Relaxed point defects in Hf2Zr3N4 (P-3m1)

Each is one defect in a periodic cell, named by the atoms that it adds and removes. Nearby atoms may have rearranged, and its site needn't be the most stable one. Unless it was free, the lattice is the bulk crystal's, which may come from another functional.

One interstitial H atom (HHf14N28Zr21), relaxed in r2SCAN with the lattice free:
64
Lattice="6.4602 5.5947 0 -4.8452 -13.9868 0 -6.4602 -5.5947 -13.2014" pbc="T T T"
Zr -1.614 -2.81 -13.195
N -8.076 -15.865 -11.828
N -6.467 -13.071 -11.826
N -4.843 -10.261 -11.826
N -6.458 -7.471 -11.828
N -3.229 -7.473 -11.826
N -4.837 -4.68 -11.826
N -1.613 -4.677 -11.828
Hf -6.457 -14.935 -10.553
Hf -4.844 -12.135 -10.582
Hf -6.462 -9.338 -10.553
Hf -3.228 -3.74 -10.553
Hf -3.222 -9.338 -10.549
Hf -4.848 -6.546 -10.549
Hf -1.617 -6.534 -10.549
N -4.844 -13.983 -9.306
N -6.445 -11.211 -9.306
N -3.243 -11.211 -9.306
N -4.843 -8.394 -9.309
N -1.624 -8.41 -9.309
N -3.22 -5.614 -9.309
N -1.614 -2.81 -9.31
Zr -8.075 -15.869 -7.917
Zr -6.492 -13.088 -7.941
Zr -4.845 -10.231 -7.941
Zr -3.229 -7.473 -7.921
Zr -1.61 -4.674 -7.917
Zr -0.002 -1.875 -7.917
Zr 1.651 0.901 -7.941
H -4.844 -12.135 -7.231
Zr -6.458 -14.934 -5.283
Zr -3.228 -9.334 -5.288
Zr -1.617 -6.541 -5.288
Zr -0.001 -3.743 -5.283
Zr 1.618 -0.948 -5.288
Zr 3.232 1.854 -5.283
Zr -4.844 -12.135 -5.248
N -3.233 -11.203 -3.895
N -1.611 -8.406 -3.896
N -3.23 -5.605 -3.896
N 0.004 -5.61 -3.895
N -1.614 -2.81 -3.896
N 1.615 -2.812 -3.896
N 0.002 -0.01 -3.895
Hf -1.617 -10.272 -2.659
Hf -3.229 -7.473 -2.662
Hf -1.611 -4.677 -2.659
Hf 0.001 -1.875 -2.659
Hf -0.003 -7.473 -2.65
Hf 1.618 -4.672 -2.65
Hf 1.618 0.916 -2.65
N -3.226 -9.334 -1.378
N 0.001 -9.343 -1.378
N -1.618 -6.54 -1.378
N 1.616 -6.54 -1.383
N -0.003 -3.74 -1.378
N 1.618 -0.949 -1.378
N 3.236 1.854 -1.378
Zr -3.236 -11.203 -0.002
Zr -1.611 -8.407 0
Zr 0.005 -5.613 -0.002
Zr 1.614 -2.812 0
Zr 0.004 -0.007 -0.002
Zr 3.231 -0.01 0

One Zr vacancy (Hf18N36Zr26), relaxed in r2SCAN:
80
Lattice="-9.6892 0 0 4.8446 -8.3911 0 0 0 13.1883" pbc="T T T"
Zr -3.272 -5.668 0
Zr 3.272 -5.668 0
Zr 0 -5.594 0.021
Zr -1.572 -2.723 0
Zr 1.572 -2.723 0
Zr -6.544 0 0
Zr -3.145 0 0
N 0 -7.458 1.354
N -3.168 -7.423 1.398
N 3.168 -7.423 1.398
N -4.845 -4.654 1.357
N -1.614 -4.662 1.354
N 1.614 -4.662 1.354
N -6.453 -1.868 1.357
N -3.236 -1.868 1.357
N 0 -1.935 1.398
Hf -4.845 -6.559 2.588
Hf -6.466 -3.733 2.635
Hf -3.223 -3.733 2.635
Hf -8.103 -0.916 2.588
Hf -4.845 -0.925 2.635
Hf -1.586 -0.916 2.588
Hf -1.603 -6.52 2.706
Hf 1.603 -6.52 2.706
Hf 0 -3.743 2.706
N -6.454 -5.598 3.881
N -3.236 -5.598 3.881
N 0 -5.594 3.921
N -8.075 -2.79 3.881
N -4.845 -2.797 3.873
N -1.615 -2.79 3.881
N -6.466 -0.003 3.881
N -3.224 -0.003 3.881
N 0 0 3.885
Zr -3.234 -7.461 5.268
Zr 0 -7.465 5.291
Zr 3.234 -7.461 5.268
Zr -4.845 -4.66 5.263
Zr -1.621 -4.658 5.291
Zr 1.621 -4.658 5.291
Zr -6.458 -1.866 5.263
Zr -3.231 -1.866 5.263
Zr 0 -1.86 5.268
Zr -4.845 -6.531 7.921
Zr -1.613 -6.525 7.925
Zr 1.613 -6.525 7.925
Zr -6.465 -3.733 7.897
Zr -3.224 -3.733 7.897
Zr 0 -3.731 7.925
Zr -8.078 -0.93 7.921
Zr -4.845 -0.926 7.897
Zr -1.611 -0.93 7.921
N -1.621 -8.388 9.308
N 1.621 -8.388 9.308
N -3.23 -5.601 9.308
N 0 -5.594 9.315
N 3.23 -5.601 9.308
N -4.845 -2.797 9.268
N -1.609 -2.793 9.308
N 1.609 -2.793 9.308
N 0 0 9.304
Hf -4.845 -4.648 10.483
Hf -6.448 -1.871 10.483
Hf -3.241 -1.871 10.483
Hf -3.258 -7.475 10.601
Hf 0 -7.466 10.553
Hf 3.258 -7.475 10.601
Hf -1.621 -4.658 10.553
Hf 1.621 -4.658 10.553
Hf 0 -1.832 10.601
N -4.845 -6.456 11.79
N -1.608 -6.523 11.831
N 1.608 -6.523 11.831
N -6.459 -3.729 11.835
N -3.231 -3.729 11.835
N 0 -3.737 11.831
N -8.013 -0.968 11.79
N -1.676 -0.968 11.79
N -4.845 -0.933 11.835
Zr -4.845 -2.797 13.167

One Hf vacancy (Hf17N36Zr27), relaxed in r2SCAN:
80
Lattice="-9.6892 0 0 4.8446 -8.3911 0 0 0 13.1883" pbc="T T T"
Zr 0 -5.605 0.004
Zr -8.065 -2.792 0.004
Zr -1.624 -2.792 0.004
Zr -4.845 -8.321 0.076
Zr -6.398 -5.629 0.076
Zr -3.291 -5.629 0.076
N -3.141 -7.51 1.292
N 3.141 -7.51 1.292
N -4.845 -4.559 1.292
N 0 -7.449 1.375
N -1.608 -4.658 1.367
N 1.608 -4.658 1.367
N -6.468 -1.869 1.375
N -3.222 -1.869 1.375
N 0 -1.873 1.367
Hf -1.675 -6.52 2.648
Hf 1.675 -6.52 2.648
Hf -6.435 -3.785 2.648
Hf -3.254 -3.785 2.648
Hf -8.11 -0.883 2.648
Hf -4.845 -0.932 2.635
Hf -1.579 -0.883 2.648
Hf 0 -3.729 2.701
N -1.618 -8.389 3.881
N 1.618 -8.389 3.881
N 0 -5.594 3.883
N -4.845 -2.801 3.881
N -1.615 -2.797 3.883
N 1.615 -2.797 3.883
N -3.132 -5.538 3.953
N 3.132 -5.538 3.953
N 0 -0.112 3.953
Zr -3.271 -7.435 5.189
Zr 3.271 -7.435 5.189
Zr -4.845 -4.709 5.189
Zr 0 -7.461 5.274
Zr -1.602 -4.654 5.326
Zr 1.602 -4.654 5.326
Zr -6.457 -1.863 5.274
Zr -3.232 -1.863 5.274
Zr 0 -1.88 5.326
Zr -4.845 -6.526 7.88
Zr -1.613 -6.531 7.908
Zr 1.613 -6.531 7.908
Zr -6.456 -3.726 7.908
Zr -3.233 -3.726 7.908
Zr 0 -3.729 7.917
Zr -8.069 -0.931 7.908
Zr -4.845 -0.932 7.913
Zr -1.62 -0.931 7.908
N -4.845 -8.387 9.303
N -1.625 -8.385 9.29
N 1.625 -8.385 9.29
N -6.456 -5.596 9.303
N -3.233 -5.596 9.303
N 0 -5.59 9.31
N -4.845 -2.809 9.29
N -1.612 -2.799 9.31
N 1.612 -2.799 9.31
Hf -3.237 -7.455 10.545
Hf 0 -7.474 10.526
Hf 3.237 -7.455 10.545
Hf -4.845 -4.67 10.545
Hf -1.611 -4.66 10.54
Hf 1.611 -4.66 10.54
Hf -6.446 -1.857 10.526
Hf -3.243 -1.857 10.526
Hf 0 -1.869 10.54
N -4.845 -6.526 11.821
N -1.63 -6.512 11.835
N 1.63 -6.512 11.835
N -6.464 -3.75 11.835
N -3.225 -3.75 11.835
N 0 -3.729 11.835
N -8.094 -0.926 11.835
N -4.845 -0.932 11.752
N -1.595 -0.926 11.835
Zr -4.845 -2.728 13.156
Zr -6.4 -0.035 13.156
Zr -3.29 -0.035 13.156

One N vacancy (Hf18N35Zr27), relaxed in r2SCAN:
80
Lattice="-9.6892 0 0 4.8446 -8.3911 0 0 0 13.1883" pbc="T T T"
Zr -3.229 -5.594 0.005
Zr 3.229 -5.594 0.005
Zr 0 -0.001 0.005
N -3.204 -7.474 1.404
N 0 -7.466 1.368
N 3.204 -7.474 1.404
N -1.604 -4.656 1.363
N 1.604 -4.656 1.363
N -4.845 -4.631 1.404
N -6.453 -1.861 1.368
N -3.236 -1.861 1.368
N 0 -1.877 1.363
Hf -4.845 -6.526 2.597
Hf -4.845 -0.932 2.641
Hf -1.625 -6.525 2.663
Hf 1.625 -6.525 2.663
Hf -6.456 -3.739 2.663
Hf -3.233 -3.739 2.663
Hf 0 -3.729 2.677
Hf -8.081 -0.924 2.663
Hf -1.608 -0.924 2.663
N 4.845 -8.39 3.895
N -3.231 -5.595 3.895
N 0 -5.6 3.886
N 3.231 -5.595 3.895
N -8.069 -2.794 3.886
N -4.845 -2.793 3.889
N -1.62 -2.794 3.886
N -6.456 -0.002 3.889
N -3.233 -0.002 3.889
Zr -3.233 -7.457 5.277
Zr 0 -7.462 5.29
Zr 3.233 -7.457 5.277
Zr -4.845 -4.665 5.277
Zr -1.61 -4.659 5.281
Zr 1.61 -4.659 5.281
Zr -6.457 -1.863 5.29
Zr -3.232 -1.863 5.29
Zr 0 -1.871 5.281
Zr -1.622 -6.525 7.902
Zr 1.622 -6.525 7.902
Zr -6.457 -3.736 7.902
Zr -3.232 -3.736 7.902
Zr 0 -3.729 7.92
Zr -8.079 -0.927 7.902
Zr -4.845 -0.932 7.92
Zr -1.61 -0.927 7.902
Zr -4.845 -6.526 7.973
N -3.219 -5.588 9.28
N 0 -5.593 9.3
N 3.219 -5.588 9.28
N -4.845 -2.798 9.293
N -1.614 -2.798 9.3
N 1.614 -2.798 9.3
N -6.461 0.001 9.293
N -3.229 0.001 9.293
N 0 -0.012 9.28
Hf -3.187 -7.483 10.53
Hf 3.187 -7.483 10.53
Hf 0 -7.441 10.538
Hf -1.641 -4.677 10.541
Hf 1.641 -4.677 10.541
Hf -4.845 -4.613 10.53
Hf -6.475 -1.873 10.538
Hf -3.215 -1.873 10.538
Hf 0 -1.835 10.541
N -1.587 -6.517 11.807
N 1.587 -6.517 11.807
N -6.482 -3.71 11.807
N -3.207 -3.71 11.807
N 0 -3.729 11.833
N -8.069 -0.961 11.807
N -1.621 -0.961 11.807
N -4.845 -0.932 11.841
Zr -1.676 -8.356 13.173
Zr 1.676 -8.356 13.173
Zr 0 -5.631 13.181
Zr -4.845 -2.867 13.173
Zr -8.042 -2.778 13.181
Zr -1.647 -2.778 13.181
